Relaxed crystal structures

FeVO4 (P2/c), relaxed in HSE06:
{"group": "P2/c", "cell": {"a": 4.489, "b": 5.511, "c": 4.766, "beta": 90.53}, "sites": [["Fe", "2e", 0, 0.1869, 0.25], ["V", "2f", 0.5, 0.6835, 0.25], ["O", "4g", 0.2436, 0.1256, 0.5976], ["O", "4g", 0.2808, 0.3884, 0.0624]]}
